Relaxed crystal structures

Pd2GaVO4 (R-3m), relaxed in r2SCAN:
{"group": "R-3m", "cell": {"a": 2.923, "c": 36.676}, "sites": [["Ga", "3a", 0, 0, 0], ["V", "3b", 0, 0, 0.5], ["Pd", "6c", 0, 0, 0.2504], ["O", "6c", 0, 0, 0.1953], ["O", "6c", 0, 0, 0.3056]]}

InGaVO4 (R3m), relaxed in r2SCAN:
{"group": "R3m", "cell": {"a": 3.362, "c": 25.712}, "sites": [["In", "3a", 0, 0, 0], ["Ga", "3a", 0, 0, 0.2154], ["V", "3a", 0, 0, 0.7858], ["O", "3a", 0, 0, 0.2892], ["O", "3a", 0, 0, 0.7067], ["O", "3a", 0, 0, 0.1342], ["O", "3a", 0, 0, 0.8716]]}

InGaVO4 (Imma), relaxed in r2SCAN:
{"group": "Imma", "cell": {"a": 6.28, "b": 5.932, "c": 8.66}, "sites": [["Ga", "4e", 0, 0.75, 0.1194], ["In", "4c", 0.25, 0.25, 0.25], ["V", "4b", 0, 0, 0.5], ["O", "8h", 0, 0.9997, 0.2535], ["O", "8i", 0.2512, 0.75, 1.0014]]}

Na4GaVO4 (R-3m), relaxed in r2SCAN:
{"group": "R-3m", "cell": {"a": 3.032, "c": 51.403}, "sites": [["Ga", "3a", 0, 0, 0], ["V", "3b", 0, 0, 0.5], ["Na", "6c", 0, 0, 0.3851], ["Na", "6c", 0, 0, 0.1159], ["O", "6c", 0, 0, 0.6869], ["O", "6c", 0, 0, 0.8119]]}

Na3GaV2O4 (R-3m), relaxed in r2SCAN:
{"group": "R-3m", "cell": {"a": 3, "c": 47.729}, "sites": [["Ga", "3a", 0, 0, 0], ["Na", "3b", 0, 0, 0.5], ["Na", "6c", 0, 0, 0.7223], ["V", "6c", 0, 0, 0.1108], ["O", "6c", 0, 0, 0.4209], ["O", "6c", 0, 0, 0.8001]]}

Na3GaV2O4 (C2/m), relaxed in r2SCAN:
{"group": "C2/m", "cell": {"a": 5.292, "b": 8.932, "c": 15.868, "beta": 96.17}, "sites": [["Ga", "2b", 0, 0.5, 0], ["Ga", "4e", 0.25, 0.25, 0], ["Na", "4i", 0.0469, 0, 0.1496], ["Na", "8j", 0.0555, 0.333, 0.1712], ["Na", "2d", 0, 0.5, 0.5], ["Na", "4h", 0, 0.1673, 0.5], ["V", "4i", 0.7777, 0, 0.3317], ["V", "8j", 0.7743, 0.3361, 0.3316], ["O", "4i", 0.4079, 0, 0.2607], ["O", "8j", 0.4157, 0.3355, 0.2619], ["O", "4i", 0.1376, 0, 0.4012], ["O", "8j", 0.1366, 0.3341, 0.3989]]}

GaSn2VO6 (R3), relaxed in r2SCAN:
{"group": "R3", "cell": {"a": 5.371, "c": 14.069}, "sites": [["Sn", "3a", 0, 0, 0], ["Sn", "3a", 0, 0, 0.5231], ["Ga", "3a", 0, 0, 0.2945], ["V", "3a", 0, 0, 0.7921], ["O", "9b", 0.0136, 0.3664, 0.0554], ["O", "9b", 0.5612, 0.9809, 0.5609]]}

Na3GaVO4 (P3m1), relaxed in r2SCAN:
{"group": "P3m1", "cell": {"a": 3.006, "c": 13.901}, "sites": [["Ga", "1a", 0, 0, 0], ["O", "1b", "1/3", "2/3", 0.074], ["Na", "1c", "2/3", "1/3", 0.1917], ["O", "1a", 0, 0, 0.303], ["V", "1b", "1/3", "2/3", 0.3816], ["O", "1c", "2/3", "1/3", 0.4614], ["Na", "1a", 0, 0, 0.5709], ["Na", "1b", "1/3", "2/3", 0.8092], ["O", "1c", "2/3", "1/3", 0.9234]]}

Na3AgGaVO4 (R3m), relaxed in r2SCAN:
{"group": "R3m", "cell": {"a": 2.986, "c": 47.509}, "sites": [["Ga", "3a", 0, 0, 0], ["O", "3a", 0, 0, 0.6885], ["Na", "3a", 0, 0, 0.3896], ["O", "3a", 0, 0, 0.089], ["V", "3a", 0, 0, 0.7788], ["O", "3a", 0, 0, 0.4689], ["Na", "3a", 0, 0, 0.1678], ["Ag", "3a", 0, 0, 0.8896], ["Na", "3a", 0, 0, 0.6108], ["O", "3a", 0, 0, 0.3108]]}
